Relaxed structures from a DFT study of SiH3(NMe2) adsorbed on bare β-Ga2O3(010)

They can include metastable forms and reference structures, such as a clean host or a free molecule. Learned potentials proposed many of the starting structures, and made any amorphous part.

A slab (C2Ga48H9NO72Si), relaxed in r2SCAN+rVV10 with the first 40 atoms held:
133
Lattice="11.595 0 0 -2.9132 11.8541 0 0 0 29" pbc="T T F"
O 1.456 0.069 5.014
O 7.253 0.069 5.014
O 1.499 3.641 5.036
O 7.296 3.641 5.036
O 4.134 3.983 5
O 9.931 3.983 5
O -1.263 7.878 5.001
O 4.535 7.878 5.001
O 1.372 8.219 5.035
O 7.17 8.219 5.035
O 1.415 11.791 5.014
O 7.213 11.791 5.014
Ga 1.415 1.8 5.404
Ga 7.213 1.8 5.404
Ga -0.049 4.481 5.366
Ga 5.748 4.481 5.366
Ga 2.92 7.38 5.366
Ga 8.718 7.38 5.366
Ga 1.456 10.06 5.404
Ga 7.253 10.06 5.404
Ga 4.34 0.983 6.488
Ga 10.137 0.983 6.488
Ga 3.006 4.064 6.47
Ga 8.803 4.064 6.47
Ga -0.135 7.796 6.471
Ga 5.663 7.796 6.471
Ga -1.469 10.877 6.488
Ga 4.329 10.877 6.488
O 0.099 5.854 6.574
O 5.896 5.854 6.574
O 2.772 6.006 6.574
O 8.57 6.006 6.574
O 0.068 2.008 6.723
O 5.866 2.008 6.723
O 2.818 2.07 6.684
O 8.616 2.07 6.684
O 0.053 9.79 6.684
O 5.85 9.79 6.684
O 2.803 9.852 6.723
O 8.6 9.852 6.723
O 4.202 4.101 8.046
O 1.574 3.893 8.094
O 7.355 3.891 8.127
O 9.964 4.074 8.062
O -1.302 7.772 8.102
O 4.476 7.79 8.063
O 7.102 7.974 8.139
O -1.418 11.845 8.095
O 4.372 11.818 8.124
O 1.387 11.851 8.088
O 7.187 11.853 8.079
Ga 1.346 1.906 8.222
Ga 7.135 1.891 8.232
Ga 0.002 4.904 8.167
Ga 5.815 4.954 8.207
Ga 2.849 6.95 8.191
Ga 8.664 6.939 8.213
O 1.3 7.979 8.15
Ga 1.549 9.935 8.23
Ga 7.332 9.942 8.229
Ga 3.025 4.056 9.526
Ga 4.344 1.061 9.575
Ga 10.124 1.06 9.554
O 2.794 2.09 9.597
Ga 8.764 4.032 9.555
Ga 5.627 7.856 9.575
Ga -1.425 10.841 9.625
O 0.134 1.93 9.7
O 5.97 1.879 9.716
O 8.539 2.029 9.658
O 0.057 5.897 9.679
O 2.825 5.965 9.719
O 5.858 5.968 9.728
Ga -0.169 7.792 9.659
O 0.098 9.769 9.664
O 5.915 9.787 9.675
O 8.59 9.919 9.677
Ga 4.341 10.812 9.657
O 8.631 5.956 9.753
O 2.711 9.945 9.762
O 10.062 3.813 11.015
O 4.284 3.976 11.019
O 1.596 0.034 11.112
O 9.981 0.046 11.108
O 4.304 0.123 11.146
O 1.549 3.817 11.068
O 7.351 3.854 11.115
O 4.372 8.001 11.119
Ga 1.412 1.896 11.222
Ga -0.014 4.838 11.197
O -1.313 7.806 11.242
Ga 1.361 10.015 11.19
Ga 7.114 1.849 11.302
Ga 5.825 4.946 11.318
Ga 2.84 6.937 11.324
O 1.292 8.004 11.298
O 7.176 8.086 11.291
Ga 7.558 10.002 11.254
O 4.373 11.676 11.325
Ga 8.674 6.907 11.39
Ga 10.209 1.296 12.423
Ga 2.961 4.144 12.355
Ga 8.782 4.077 12.389
Ga 4.413 1.329 12.544
Ga 5.69 7.74 12.493
O 0.012 10.141 12.602
Ga 4.147 10.341 12.564
O 6.008 2.025 12.747
O 2.873 2.309 12.69
Ga -0.077 7.429 12.674
O 0.331 1.433 12.827
O 8.729 2.234 12.772
O 0.051 5.635 12.756
O 8.704 5.795 12.819
O 2.918 5.867 12.78
O 5.834 5.994 12.777
O 8.442 10.222 12.813
Ga -1.721 11.293 12.845
O 2.394 10.151 12.946
O 5.482 9.401 13.232
H 4.282 0.265 13.929
Si 0.914 10.614 13.894
H -0.044 8.037 14.075
N -0.794 11.315 14.608
H 2.536 1.526 14.808
H -1.526 9.335 14.859
H 1.304 9.94 15.147
C 2.174 0.695 15.408
C -1.453 10.263 15.423
H -2.462 10.577 15.698
H 1.176 0.951 15.769
H 2.826 0.546 16.276
H -0.873 10.085 16.333

A slab (C2Ga48H9NO72Si), relaxed in r2SCAN+rVV10 with the first 40 atoms held:
133
Lattice="11.595 0 0 -2.9132 11.8541 0 0 0 29" pbc="T T F"
O 1.456 0.069 5.014
O 7.253 0.069 5.014
O 1.499 3.641 5.036
O 7.296 3.641 5.036
O 4.134 3.983 5
O 9.931 3.983 5
O -1.263 7.878 5.001
O 4.535 7.878 5.001
O 1.372 8.219 5.035
O 7.17 8.219 5.035
O 1.415 11.791 5.014
O 7.213 11.791 5.014
Ga 1.415 1.8 5.404
Ga 7.213 1.8 5.404
Ga -0.049 4.481 5.366
Ga 5.748 4.481 5.366
Ga 2.92 7.38 5.366
Ga 8.718 7.38 5.366
Ga 1.456 10.06 5.404
Ga 7.253 10.06 5.404
Ga 4.34 0.983 6.488
Ga 10.137 0.983 6.488
Ga 3.006 4.064 6.47
Ga 8.803 4.064 6.47
Ga -0.135 7.796 6.471
Ga 5.663 7.796 6.471
Ga -1.469 10.877 6.488
Ga 4.329 10.877 6.488
O 0.099 5.854 6.574
O 5.896 5.854 6.574
O 2.772 6.006 6.574
O 8.57 6.006 6.574
O 0.068 2.008 6.723
O 5.866 2.008 6.723
O 2.818 2.07 6.684
O 8.616 2.07 6.684
O 0.053 9.79 6.684
O 5.85 9.79 6.684
O 2.803 9.852 6.723
O 8.6 9.852 6.723
O 4.182 4.07 8.05
O 4.298 0.03 8.13
O 7.299 0.006 8.08
O 1.556 3.879 8.126
O 7.359 3.876 8.132
O 9.974 4.066 8.082
O -1.31 7.787 8.065
O 4.48 7.804 8.055
O 1.304 7.982 8.124
O 7.11 7.982 8.116
O 7.178 11.849 8.077
O -1.419 11.851 8.087
Ga 1.335 1.905 8.247
Ga 7.124 1.915 8.226
Ga -0.001 4.921 8.205
Ga 5.804 4.912 8.182
Ga 8.663 6.939 8.194
Ga 2.863 6.952 8.188
Ga 7.347 9.946 8.238
Ga 1.538 9.968 8.241
Ga 2.988 4.035 9.537
Ga 5.667 7.846 9.541
Ga 10.142 0.996 9.585
Ga 8.811 4.034 9.605
Ga -0.122 7.815 9.557
Ga -1.44 10.839 9.594
Ga 4.343 10.846 9.581
Ga 4.325 1.021 9.687
O 5.965 1.837 9.741
O 0.153 1.857 9.744
O 2.767 2.048 9.673
O 8.578 2.035 9.658
O 0.008 5.904 9.737
O 2.825 5.945 9.696
O 5.842 5.95 9.674
O 8.642 5.94 9.708
O 0.116 9.8 9.677
O 5.899 9.806 9.665
O 2.736 9.976 9.724
O 8.537 9.985 9.724
O 4.262 3.965 11.007
O 1.497 3.865 11.115
O 7.306 3.865 11.064
O 4.412 7.946 11.091
O -1.376 7.956 11.085
O 1.365 7.975 11.111
O 7.173 7.996 11.09
O 10.034 0.054 11.191
Ga 7.214 1.843 11.217
O 9.992 3.907 11.185
Ga 5.785 4.957 11.249
O 4.413 11.745 11.226
O -1.325 11.754 11.219
O 4.287 0.043 11.297
Ga 1.371 1.863 11.332
Ga 2.891 6.888 11.315
Ga 8.701 6.909 11.307
Ga 1.555 9.953 11.306
Ga 7.367 9.981 11.315
Ga -0.056 4.911 11.352
Ga 4.308 10.287 12.349
Ga 10.199 1.458 12.371
Ga 2.952 4.1 12.352
Ga -0.031 7.707 12.402
Ga 5.795 7.699 12.38
Ga -1.495 10.357 12.4
Ga 8.524 4.126 12.526
O 5.945 2.052 12.666
O 8.59 2.166 12.669
O 2.868 2.265 12.662
O 5.825 5.968 12.749
Ga 4.291 1.116 12.78
O 0.217 1.904 12.797
O 2.913 5.83 12.78
O 8.7 5.894 12.784
O 0.032 5.988 12.807
O 0.054 9.546 12.795
O 5.866 9.53 12.778
O 2.686 9.862 12.777
O 8.481 9.9 12.792
H 7.182 3.829 13.784
Si 6.114 2.679 14.219
H 5.065 3.671 14.581
H 3.531 11.678 14.578
N 4.763 1.095 14.654
H 2.062 10.884 15.15
H 3.043 2.202 15.182
C 2.627 11.816 15.176
H 7.004 2.149 15.276
C 3.69 1.434 15.601
H 3.081 0.556 15.835
H 5.855 0.182 16.201
H 4.129 1.805 16.533

A slab (C2Ga48H9NO72Si), relaxed in r2SCAN+rVV10 with the first 40 atoms held:
133
Lattice="11.595 0 0 -2.9132 11.8541 0 0 0 29" pbc="T T F"
O 1.456 0.069 5.014
O 7.253 0.069 5.014
O 1.499 3.641 5.036
O 7.296 3.641 5.036
O 4.134 3.983 5
O 9.931 3.983 5
O -1.263 7.878 5.001
O 4.535 7.878 5.001
O 1.372 8.219 5.035
O 7.17 8.219 5.035
O 1.415 11.791 5.014
O 7.213 11.791 5.014
Ga 1.415 1.8 5.404
Ga 7.213 1.8 5.404
Ga -0.049 4.481 5.366
Ga 5.748 4.481 5.366
Ga 2.92 7.38 5.366
Ga 8.718 7.38 5.366
Ga 1.456 10.06 5.404
Ga 7.253 10.06 5.404
Ga 4.34 0.983 6.488
Ga 10.137 0.983 6.488
Ga 3.006 4.064 6.47
Ga 8.803 4.064 6.47
Ga -0.135 7.796 6.471
Ga 5.663 7.796 6.471
Ga -1.469 10.877 6.488
Ga 4.329 10.877 6.488
O 0.099 5.854 6.574
O 5.896 5.854 6.574
O 2.772 6.006 6.574
O 8.57 6.006 6.574
O 0.068 2.008 6.723
O 5.866 2.008 6.723
O 2.818 2.07 6.684
O 8.616 2.07 6.684
O 0.053 9.79 6.684
O 5.85 9.79 6.684
O 2.803 9.852 6.723
O 8.6 9.852 6.723
O 9.989 4.069 8.043
O -1.296 7.782 8.05
O 4.282 0.03 8.107
O 7.286 0.009 8.081
O 10.088 0.026 8.13
O 1.59 3.878 8.119
O 7.364 3.872 8.135
O 4.203 4.076 8.079
O 4.497 7.769 8.069
O 1.345 7.987 8.118
O 7.117 7.972 8.132
O -1.423 11.845 8.091
Ga 1.34 1.893 8.161
Ga 0.018 4.898 8.176
Ga 5.824 4.937 8.209
Ga 2.877 6.925 8.202
Ga 8.678 6.942 8.194
Ga 7.126 1.908 8.253
Ga 1.545 9.969 8.255
Ga 7.325 9.968 8.257
Ga 8.828 4.011 9.545
Ga -0.088 7.837 9.528
O 0.085 1.946 9.608
Ga 3.029 4.05 9.568
Ga 5.693 7.845 9.556
O 0.118 9.8 9.629
O 5.887 9.797 9.626
Ga -1.438 10.793 9.605
Ga 4.365 10.857 9.595
Ga 4.36 0.986 9.654
Ga 10.106 0.982 9.703
O 8.575 2.045 9.692
O 2.791 2.073 9.654
O 0.121 5.927 9.66
O 2.907 5.943 9.744
O 8.624 5.91 9.69
O 8.521 9.992 9.735
O 5.965 1.853 9.765
O 5.822 5.911 9.753
O 2.7 10.107 9.777
Ga 1.332 1.865 10.97
O 10.124 3.971 11.035
O -1.353 7.856 11.002
O 7.349 3.844 11.13
O 1.567 3.873 11.122
O 1.403 8.023 11.072
O 4.469 7.996 11.104
O 7.241 8.007 11.139
O -1.345 11.849 11.104
O 4.264 3.828 11.199
O 4.534 11.774 11.226
O 4.206 0.203 11.344
Ga 5.817 4.902 11.347
Ga 0.029 5.014 11.276
Ga 8.727 6.864 11.302
Ga 2.923 6.991 11.316
O 10.172 0.092 11.367
Ga 7.184 1.849 11.354
Ga 1.569 10.034 11.4
Ga 7.578 9.974 11.43
Ga -0.043 7.797 12.341
Ga 8.796 4.095 12.368
Ga 5.841 7.722 12.396
Ga 4.408 10.348 12.383
Ga 4.368 1.627 12.506
Ga 2.896 4.244 12.453
O 0.443 1.933 12.599
O 0.101 9.615 12.638
O 8.767 2.272 12.729
Ga -1.297 10.842 12.725
Ga 10.275 1.235 12.827
O 6.035 2.003 12.822
O 8.715 5.823 12.785
O 2.918 5.967 12.804
O 5.821 5.99 12.789
O 0.062 6.053 12.753
O 5.968 9.559 12.808
O 2.785 9.911 12.793
O 8.745 9.96 12.81
O 2.854 2.494 13.208
H 1.972 0.056 13.811
Si 1.172 2.099 14.121
H 0.934 3.534 14.442
N 10.973 1.317 14.692
H 8.473 11.093 14.824
H 10.204 3.279 14.985
H 1.873 1.488 15.269
C 11.044 0.054 15.46
C 10.238 2.318 15.499
H 9.217 1.985 15.696
H 7.14 11.65 15.841
H 0.128 0.177 16.309
H 10.756 2.465 16.452

A slab (C2Ga48H9NO72Si), relaxed in r2SCAN+rVV10 with the first 40 atoms held:
133
Lattice="11.595 0 0 -2.9132 11.8541 0 0 0 29" pbc="T T F"
O 1.456 0.069 5.014
O 7.253 0.069 5.014
O 1.499 3.641 5.036
O 7.296 3.641 5.036
O 4.134 3.983 5
O 9.931 3.983 5
O -1.263 7.878 5.001
O 4.535 7.878 5.001
O 1.372 8.219 5.035
O 7.17 8.219 5.035
O 1.415 11.791 5.014
O 7.213 11.791 5.014
Ga 1.415 1.8 5.404
Ga 7.213 1.8 5.404
Ga -0.049 4.481 5.366
Ga 5.748 4.481 5.366
Ga 2.92 7.38 5.366
Ga 8.718 7.38 5.366
Ga 1.456 10.06 5.404
Ga 7.253 10.06 5.404
Ga 4.34 0.983 6.488
Ga 10.137 0.983 6.488
Ga 3.006 4.064 6.47
Ga 8.803 4.064 6.47
Ga -0.135 7.796 6.471
Ga 5.663 7.796 6.471
Ga -1.469 10.877 6.488
Ga 4.329 10.877 6.488
O 0.099 5.854 6.574
O 5.896 5.854 6.574
O 2.772 6.006 6.574
O 8.57 6.006 6.574
O 0.068 2.008 6.723
O 5.866 2.008 6.723
O 2.818 2.07 6.684
O 8.616 2.07 6.684
O 0.053 9.79 6.684
O 5.85 9.79 6.684
O 2.803 9.852 6.723
O 8.6 9.852 6.723
O 1.488 0.013 8.078
O 7.286 0.004 8.09
O 10.091 0.009 8.091
O 1.557 3.888 8.145
O 7.348 3.89 8.132
O 4.166 4.082 8.1
O 9.973 4.079 8.058
O -1.307 7.775 8.088
O 4.495 7.779 8.062
O 1.303 7.967 8.115
O 7.113 7.972 8.125
O 1.382 11.85 8.076
Ga 1.329 1.923 8.248
Ga 7.118 1.912 8.25
Ga 0.002 4.923 8.189
Ga 5.788 4.925 8.206
Ga 2.863 6.946 8.173
Ga 8.67 6.93 8.205
Ga 1.533 9.935 8.24
Ga 7.343 9.954 8.241
Ga 8.784 4.035 9.545
Ga 5.699 7.83 9.542
Ga 4.314 1.027 9.566
Ga 10.114 1.037 9.592
Ga 2.986 4.034 9.623
Ga -0.143 7.822 9.611
O 0.086 9.794 9.636
Ga -1.456 10.836 9.57
Ga 4.34 10.827 9.587
O 0.141 1.883 9.74
O 5.919 1.897 9.737
O 2.774 2.068 9.657
O 8.549 2.067 9.664
O 0.034 5.904 9.714
O 5.825 5.92 9.735
O 8.634 5.942 9.736
O 2.838 5.952 9.7
O 5.913 9.806 9.663
O 2.737 9.948 9.715
O 8.532 9.963 9.726
O 4.244 0.031 11.136
O 10.019 3.901 11.064
O 1.328 8.014 11.058
O 4.452 7.979 11.054
O 7.184 7.991 11.136
O 10.015 0.083 11.199
O 1.532 3.849 11.177
O 7.251 3.858 11.153
O 4.178 4.017 11.224
Ga 2.892 7.05 11.18
O -1.315 7.894 11.21
O -1.393 11.754 11.18
O 4.431 11.788 11.194
Ga 1.326 1.816 11.336
Ga 7.082 1.869 11.335
Ga -0.026 4.889 11.281
Ga 1.518 9.989 11.305
Ga 7.354 10.001 11.313
Ga 5.755 4.972 11.356
Ga 8.727 6.916 11.354
Ga 4.367 1.311 12.421
Ga 10.146 1.446 12.414
Ga 8.688 4.119 12.392
Ga 5.778 7.765 12.402
Ga -1.508 10.366 12.383
Ga 4.293 10.424 12.407
Ga 2.844 4.031 12.567
Ga 0.131 7.704 12.556
O 2.794 2.079 12.659
O 2.724 6.035 12.679
O 0.075 9.649 12.706
O 5.956 1.869 12.816
O 0.155 1.965 12.785
O 8.597 2.28 12.766
O 8.613 5.84 12.808
O 0.018 5.877 12.774
O 5.69 6.043 12.825
O 5.843 9.597 12.763
O 2.691 9.886 12.752
O 8.464 9.935 12.793
H 1.351 7.718 13.784
Si 2.072 6.267 14.251
N 2.629 4.41 14.476
H 4.687 4.916 14.59
H 0.68 3.641 14.704
H 3.15 6.97 14.998
H 4.295 3.262 15.129
C 3.959 4.304 15.126
H 1.966 2.524 15.165
C 1.652 3.568 15.188
H 0.918 6.079 15.165
H 1.566 3.906 16.224
H 3.894 4.65 16.161

A slab (C2Ga48H9NO72Si), relaxed in r2SCAN+rVV10 with the first 40 atoms held:
133
Lattice="11.595 0 0 -2.9132 11.8541 0 0 0 29" pbc="T T F"
O 1.456 0.069 5.014
O 7.253 0.069 5.014
O 1.499 3.641 5.036
O 7.296 3.641 5.036
O 4.134 3.983 5
O 9.931 3.983 5
O -1.263 7.878 5.001
O 4.535 7.878 5.001
O 1.372 8.219 5.035
O 7.17 8.219 5.035
O 1.415 11.791 5.014
O 7.213 11.791 5.014
Ga 1.415 1.8 5.404
Ga 7.213 1.8 5.404
Ga -0.049 4.481 5.366
Ga 5.748 4.481 5.366
Ga 2.92 7.38 5.366
Ga 8.718 7.38 5.366
Ga 1.456 10.06 5.404
Ga 7.253 10.06 5.404
Ga 4.34 0.983 6.488
Ga 10.137 0.983 6.488
Ga 3.006 4.064 6.47
Ga 8.803 4.064 6.47
Ga -0.135 7.796 6.471
Ga 5.663 7.796 6.471
Ga -1.469 10.877 6.488
Ga 4.329 10.877 6.488
O 0.099 5.854 6.574
O 5.896 5.854 6.574
O 2.772 6.006 6.574
O 8.57 6.006 6.574
O 0.068 2.008 6.723
O 5.866 2.008 6.723
O 2.818 2.07 6.684
O 8.616 2.07 6.684
O 0.053 9.79 6.684
O 5.85 9.79 6.684
O 2.803 9.852 6.723
O 8.6 9.852 6.723
O -1.316 7.767 8.042
O 4.291 0.045 8.125
O 7.288 0.023 8.055
O 10.074 0.005 8.087
O 1.575 3.873 8.148
O 7.343 3.884 8.147
O 4.168 4.08 8.101
O 9.973 4.066 8.062
O 4.503 7.789 8.078
O 1.3 7.976 8.096
O 7.126 7.972 8.114
O -1.426 11.838 8.123
Ga 1.345 1.899 8.212
Ga 7.097 1.923 8.238
Ga 0.012 4.893 8.188
Ga 5.786 4.938 8.215
Ga 8.667 6.918 8.193
Ga 2.868 6.959 8.182
Ga 1.516 9.98 8.221
Ga 7.352 9.955 8.235
Ga -0.126 7.794 9.515
Ga 5.727 7.856 9.549
Ga 4.329 10.813 9.51
Ga 10.089 0.98 9.616
Ga 8.808 4.01 9.569
Ga 3.007 4.062 9.645
O 0.085 9.786 9.63
O 5.907 9.8 9.624
Ga 4.313 1.037 9.695
O 0.091 1.901 9.666
O 5.933 1.879 9.729
O 8.549 2.041 9.701
O 2.734 2.056 9.716
O 0.087 5.889 9.704
O 5.799 5.947 9.748
O 8.608 5.905 9.7
O 2.876 5.991 9.716
O 2.73 9.928 9.686
O 8.521 10.012 9.724
Ga -1.449 10.847 9.684
O -1.375 7.863 10.99
Ga 1.277 1.879 11.145
O 10.093 3.921 11.088
O 1.356 8.018 11.08
O 7.155 7.985 11.072
O 4.487 11.67 11.136
O 7.321 3.833 11.158
O 1.598 3.857 11.213
O 4.21 3.98 11.166
O 4.385 8.177 11.204
Ga 1.422 9.957 11.208
O 1.278 11.849 11.191
O 10.091 0.113 11.272
Ga 7.117 1.819 11.276
Ga 0.047 4.94 11.329
Ga 5.787 4.906 11.331
Ga 8.69 6.902 11.287
Ga 2.906 7 11.276
Ga 7.453 9.998 11.341
O -1.376 11.814 11.282
Ga 4.356 10.117 12.164
Ga -0.085 7.744 12.349
Ga 10.274 1.544 12.433
Ga 8.74 4.142 12.42
Ga 5.844 7.709 12.433
Ga 2.991 4.291 12.624
O 6.07 1.738 12.743
O 0.352 1.963 12.745
O 0.052 9.565 12.678
O 8.612 9.784 12.701
Ga 5.038 0.315 12.833
O 8.652 5.882 12.776
O -0.014 6.019 12.78
O 5.788 5.987 12.786
O 2.876 6.069 12.773
O 5.918 9.529 12.847
O 2.672 10.297 12.752
Ga -1.445 10.667 12.78
O 8.754 2.347 12.888
H 2.989 3.25 13.738
O 3.789 0.421 14.135
H 0.907 1.146 14.829
N -1.401 10.965 14.803
H 8.265 11.811 14.857
H -1.214 8.865 15.081
H 8.717 9.477 15.078
C 0.585 0.189 15.234
Si 0.308 11.329 15.281
C -1.86 9.681 15.405
H 0.976 10.022 15.45
H 0.545 0.231 16.325
H -1.819 9.751 16.496
H 3.099 0.171 16.585
